Relaxed structures from a DFT study of Ru(C2H5)(CO)2 adsorbed on Ru(0001)

They can include metastable forms and reference structures, such as a clean host or a free molecule. Learned potentials proposed many of the starting structures, and made any amorphous part.

A slab (C4H5O2Ru65), relaxed in rev-vdW-DF2 with the first 32 atoms held:
76
Lattice="10.8425 0 0 -5.4212 9.3898 0 0 0 25" pbc="T T F"
Ru 0 1.565 6
Ru 2.711 1.565 6
Ru 5.421 1.565 6
Ru 8.132 1.565 6
Ru -1.355 3.912 6
Ru 1.355 3.912 6
Ru 4.066 3.912 6
Ru 6.777 3.912 6
Ru -2.711 6.26 6
Ru 0 6.26 6
Ru 2.711 6.26 6
Ru 5.421 6.26 6
Ru -4.066 8.607 6
Ru -1.355 8.607 6
Ru 1.355 8.607 6
Ru 4.066 8.607 6
Ru 1.355 0.783 8.138
Ru 4.066 0.783 8.138
Ru 6.777 0.783 8.138
Ru 9.487 0.783 8.138
Ru 0 3.13 8.138
Ru 2.711 3.13 8.138
Ru 5.421 3.13 8.138
Ru 8.132 3.13 8.138
Ru -1.355 5.477 8.138
Ru 1.355 5.477 8.138
Ru 4.066 5.477 8.138
Ru 6.777 5.477 8.138
Ru -2.711 7.825 8.138
Ru 0 7.825 8.138
Ru 2.711 7.825 8.138
Ru 5.421 7.825 8.138
Ru 5.415 1.555 10.222
Ru 0.007 1.555 10.283
Ru 2.714 1.561 10.253
Ru 8.131 1.555 10.272
Ru -1.348 3.908 10.275
Ru 1.358 3.91 10.274
Ru 4.074 3.91 10.266
Ru 6.78 3.902 10.26
Ru 0.01 6.248 10.275
Ru -2.705 6.255 10.276
Ru 2.72 6.257 10.285
Ru 5.43 6.253 10.263
Ru -4.059 8.603 10.266
Ru -1.351 8.606 10.26
Ru 1.364 8.611 10.281
Ru 4.07 8.604 10.266
Ru 1.387 0.781 12.331
Ru 9.514 0.787 12.333
Ru 0.003 3.121 12.332
Ru 2.691 3.132 12.33
Ru 8.17 3.149 12.328
Ru -1.358 5.467 12.329
Ru 1.369 5.468 12.332
Ru 4.061 5.5 12.33
Ru 6.798 5.496 12.327
Ru -2.714 7.824 12.329
Ru -0.007 7.786 12.338
Ru 2.729 7.796 12.331
Ru 5.428 7.818 12.331
Ru 4.05 0.748 12.356
Ru 6.811 0.745 12.442
Ru 5.426 3.179 12.414
C 7.137 0.713 14.425
C 5.38 3.274 14.423
Ru 5.194 1.231 14.454
H -0.656 7.264 15.071
O 7.948 0.573 15.282
O 5.405 3.964 15.39
H 0.903 7.697 15.829
C -0.189 7.803 15.914
C -0.606 9.257 15.94
H -1.709 9.379 16.006
H 5.292 0.424 16.775
H -0.499 7.281 16.837

A slab (C4H5O2Ru65), relaxed in rev-vdW-DF2 with the first 32 atoms held:
76
Lattice="10.8425 0 0 -5.4212 9.3898 0 0 0 25" pbc="T T F"
Ru 0 1.565 6
Ru 2.711 1.565 6
Ru 5.421 1.565 6
Ru 8.132 1.565 6
Ru -1.355 3.912 6
Ru 1.355 3.912 6
Ru 4.066 3.912 6
Ru 6.777 3.912 6
Ru -2.711 6.26 6
Ru 0 6.26 6
Ru 2.711 6.26 6
Ru 5.421 6.26 6
Ru -4.066 8.607 6
Ru -1.355 8.607 6
Ru 1.355 8.607 6
Ru 4.066 8.607 6
Ru 1.355 0.783 8.138
Ru 4.066 0.783 8.138
Ru 6.777 0.783 8.138
Ru 9.487 0.783 8.138
Ru 0 3.13 8.138
Ru 2.711 3.13 8.138
Ru 5.421 3.13 8.138
Ru 8.132 3.13 8.138
Ru -1.355 5.477 8.138
Ru 1.355 5.477 8.138
Ru 4.066 5.477 8.138
Ru 6.777 5.477 8.138
Ru -2.711 7.825 8.138
Ru 0 7.825 8.138
Ru 2.711 7.825 8.138
Ru 5.421 7.825 8.138
Ru 4.085 8.595 10.224
Ru -0.002 1.563 10.275
Ru 2.721 1.566 10.277
Ru 5.429 1.561 10.276
Ru 8.146 1.556 10.267
Ru -1.349 3.906 10.264
Ru 1.359 3.91 10.287
Ru 4.071 3.904 10.275
Ru 6.789 3.91 10.281
Ru 5.428 6.249 10.255
Ru -2.705 6.258 10.265
Ru 0.008 6.259 10.264
Ru 2.712 6.259 10.268
Ru -4.056 8.605 10.259
Ru -1.348 8.601 10.277
Ru 1.372 8.604 10.262
Ru 1.392 0.793 12.333
Ru 4.074 0.776 12.332
Ru 6.748 0.799 12.329
Ru 2.713 3.133 12.334
Ru 5.431 3.131 12.332
Ru 8.115 3.146 12.33
Ru 0.018 3.155 12.334
Ru 4.075 5.447 12.329
Ru -1.354 5.481 12.332
Ru 1.342 5.457 12.332
Ru 6.772 5.493 12.327
Ru -2.713 7.821 12.327
Ru -0.022 7.83 12.329
Ru 5.461 7.813 12.342
Ru 2.673 7.796 12.424
Ru 9.499 0.835 12.452
C 9.484 1.112 14.434
C 2.558 7.749 14.436
Ru 4.468 8.499 14.468
O 9.284 1.877 15.319
H 4.852 6.926 15.432
O 1.871 7.508 15.374
H -3.96 9.133 15.506
H 6.553 6.747 15.851
C -4.931 8.834 15.919
C 5.7 7.378 16.134
H 0.128 0.125 16.696
H 5.29 7.106 17.115

A slab (C4H5O2Ru65), relaxed in rev-vdW-DF2 with the first 32 atoms held:
76
Lattice="10.8425 0 0 -5.4212 9.3898 0 0 0 25" pbc="T T F"
Ru 0 1.565 6
Ru 2.711 1.565 6
Ru 5.421 1.565 6
Ru 8.132 1.565 6
Ru -1.355 3.912 6
Ru 1.355 3.912 6
Ru 4.066 3.912 6
Ru 6.777 3.912 6
Ru -2.711 6.26 6
Ru 0 6.26 6
Ru 2.711 6.26 6
Ru 5.421 6.26 6
Ru -4.066 8.607 6
Ru -1.355 8.607 6
Ru 1.355 8.607 6
Ru 4.066 8.607 6
Ru 1.355 0.783 8.138
Ru 4.066 0.783 8.138
Ru 6.777 0.783 8.138
Ru 9.487 0.783 8.138
Ru 0 3.13 8.138
Ru 2.711 3.13 8.138
Ru 5.421 3.13 8.138
Ru 8.132 3.13 8.138
Ru -1.355 5.477 8.138
Ru 1.355 5.477 8.138
Ru 4.066 5.477 8.138
Ru 6.777 5.477 8.138
Ru -2.711 7.825 8.138
Ru 0 7.825 8.138
Ru 2.711 7.825 8.138
Ru 5.421 7.825 8.138
Ru 2.714 1.553 10.243
Ru 1.357 3.92 10.249
Ru 4.092 3.926 10.249
Ru -4.06 8.586 10.25
Ru -1.351 8.604 10.243
Ru 0.01 1.556 10.27
Ru 5.41 1.56 10.281
Ru 8.134 1.569 10.271
Ru -1.342 3.906 10.283
Ru 6.788 3.912 10.279
Ru -2.706 6.253 10.283
Ru 0.008 6.257 10.284
Ru 2.711 6.262 10.279
Ru 5.425 6.262 10.269
Ru 1.354 8.612 10.27
Ru 4.068 8.606 10.269
Ru 1.297 0.731 12.336
Ru 6.792 0.767 12.333
Ru 9.466 0.784 12.336
Ru 8.154 3.133 12.332
Ru 2.719 3.186 12.323
Ru -1.382 5.502 12.333
Ru 4.085 5.51 12.315
Ru 6.775 5.494 12.331
Ru -2.702 7.82 12.325
Ru 2.714 7.844 12.326
Ru 5.429 7.833 12.325
Ru -0.012 7.863 12.325
Ru 4.03 0.786 12.436
Ru -0.023 3.089 12.435
Ru 5.455 3.156 12.366
Ru 1.345 5.529 12.375
C 1.377 3.721 13.886
C 4.041 2.099 14.017
Ru 2.069 1.851 14.425
O 1.311 4.817 14.493
O 4.941 2.7 14.608
H 2.274 0.299 15.508
H -0.246 1.886 15.79
C 0.814 1.89 16.061
H -4.645 9.1 16.219
C 1.452 0.57 16.317
H 1.08 2.717 16.729
H 2.053 0.518 17.233

A slab (C4H5O2Ru65), relaxed in rev-vdW-DF2 with the first 32 atoms held:
76
Lattice="10.8425 0 0 -5.4212 9.3898 0 0 0 25" pbc="T T F"
Ru 0 1.565 6
Ru 2.711 1.565 6
Ru 5.421 1.565 6
Ru 8.132 1.565 6
Ru -1.355 3.912 6
Ru 1.355 3.912 6
Ru 4.066 3.912 6
Ru 6.777 3.912 6
Ru -2.711 6.26 6
Ru 0 6.26 6
Ru 2.711 6.26 6
Ru 5.421 6.26 6
Ru -4.066 8.607 6
Ru -1.355 8.607 6
Ru 1.355 8.607 6
Ru 4.066 8.607 6
Ru 1.355 0.783 8.138
Ru 4.066 0.783 8.138
Ru 6.777 0.783 8.138
Ru 9.487 0.783 8.138
Ru 0 3.13 8.138
Ru 2.711 3.13 8.138
Ru 5.421 3.13 8.138
Ru 8.132 3.13 8.138
Ru -1.355 5.477 8.138
Ru 1.355 5.477 8.138
Ru 4.066 5.477 8.138
Ru 6.777 5.477 8.138
Ru -2.711 7.825 8.138
Ru 0 7.825 8.138
Ru 2.711 7.825 8.138
Ru 5.421 7.825 8.138
Ru 5.428 1.575 10.238
Ru 6.795 3.92 10.246
Ru 0.007 1.565 10.275
Ru 2.713 1.557 10.252
Ru 8.136 1.559 10.277
Ru -1.345 3.905 10.276
Ru 1.37 3.899 10.268
Ru 4.065 3.894 10.266
Ru -2.709 6.254 10.271
Ru 0.011 6.254 10.277
Ru 2.713 6.257 10.27
Ru 5.427 6.26 10.279
Ru -4.068 8.603 10.277
Ru -1.351 8.591 10.252
Ru 1.355 8.611 10.275
Ru 4.072 8.604 10.26
Ru 6.76 0.789 12.344
Ru 9.469 0.775 12.328
Ru -0.012 3.146 12.332
Ru 5.446 3.114 12.334
Ru 8.14 3.129 12.324
Ru -1.36 5.475 12.331
Ru 1.323 5.486 12.322
Ru 6.799 5.468 12.317
Ru -2.709 7.776 12.314
Ru 0.001 7.814 12.325
Ru 5.42 7.825 12.322
Ru 2.701 7.851 12.322
Ru 4.074 0.727 12.388
Ru 1.305 0.771 12.37
Ru 4.066 5.533 12.366
Ru 2.722 3.176 12.493
C 2.907 1.161 13.992
C 3.693 4.057 14.105
O 1.865 0.787 14.55
Ru 4.469 2.262 14.532
O 3.753 5.187 14.594
H 6.352 0.544 15.5
H 5.594 3.455 15.585
C 5.632 1.257 15.913
H 7.187 2.792 15.92
C 6.141 2.632 16.211
H 4.978 0.803 16.671
H 5.943 2.985 17.231

A slab (C4H5O2Ru65), relaxed in rev-vdW-DF2 with the first 32 atoms held:
76
Lattice="10.8425 0 0 -5.4212 9.3898 0 0 0 25" pbc="T T F"
Ru 0 1.565 6
Ru 2.711 1.565 6
Ru 5.421 1.565 6
Ru 8.132 1.565 6
Ru -1.355 3.912 6
Ru 1.355 3.912 6
Ru 4.066 3.912 6
Ru 6.777 3.912 6
Ru -2.711 6.26 6
Ru 0 6.26 6
Ru 2.711 6.26 6
Ru 5.421 6.26 6
Ru -4.066 8.607 6
Ru -1.355 8.607 6
Ru 1.355 8.607 6
Ru 4.066 8.607 6
Ru 1.355 0.783 8.138
Ru 4.066 0.783 8.138
Ru 6.777 0.783 8.138
Ru 9.487 0.783 8.138
Ru 0 3.13 8.138
Ru 2.711 3.13 8.138
Ru 5.421 3.13 8.138
Ru 8.132 3.13 8.138
Ru -1.355 5.477 8.138
Ru 1.355 5.477 8.138
Ru 4.066 5.477 8.138
Ru 6.777 5.477 8.138
Ru -2.711 7.825 8.138
Ru 0 7.825 8.138
Ru 2.711 7.825 8.138
Ru 5.421 7.825 8.138
Ru 8.126 1.548 10.219
Ru -1.338 3.916 10.244
Ru 1.361 8.592 10.247
Ru -0.011 1.559 10.271
Ru 2.712 1.563 10.275
Ru 5.432 1.556 10.267
Ru 1.364 3.909 10.275
Ru 4.072 3.913 10.277
Ru 6.791 3.914 10.272
Ru -2.71 6.258 10.274
Ru 0.002 6.262 10.274
Ru 2.722 6.25 10.279
Ru 5.433 6.258 10.293
Ru -4.065 8.607 10.266
Ru -1.352 8.601 10.266
Ru 4.072 8.611 10.27
Ru 1.371 0.781 12.333
Ru 4.05 0.77 12.328
Ru 6.708 0.752 12.347
Ru 2.711 3.128 12.33
Ru 5.399 3.096 12.347
Ru 0.033 3.158 12.326
Ru -1.324 5.489 12.317
Ru 1.35 5.481 12.331
Ru 4.049 5.494 12.332
Ru -2.707 7.841 12.33
Ru 0.015 7.839 12.326
Ru 2.714 7.799 12.328
Ru 5.428 7.836 12.334
Ru 8.155 3.188 12.362
Ru 6.764 5.501 12.38
Ru 9.5 0.792 12.478
C 7.327 3.642 14.126
C 9.63 1.134 14.414
Ru 7.559 1.687 14.439
O 6.95 4.694 14.626
H 7.386 0.054 15.435
O -0.611 1.161 15.437
H 5.142 2.017 15.6
C 6.164 1.843 15.954
H 0.34 9.088 15.979
C 6.557 0.425 16.185
H 6.474 2.575 16.709
H 7.054 0.234 17.145
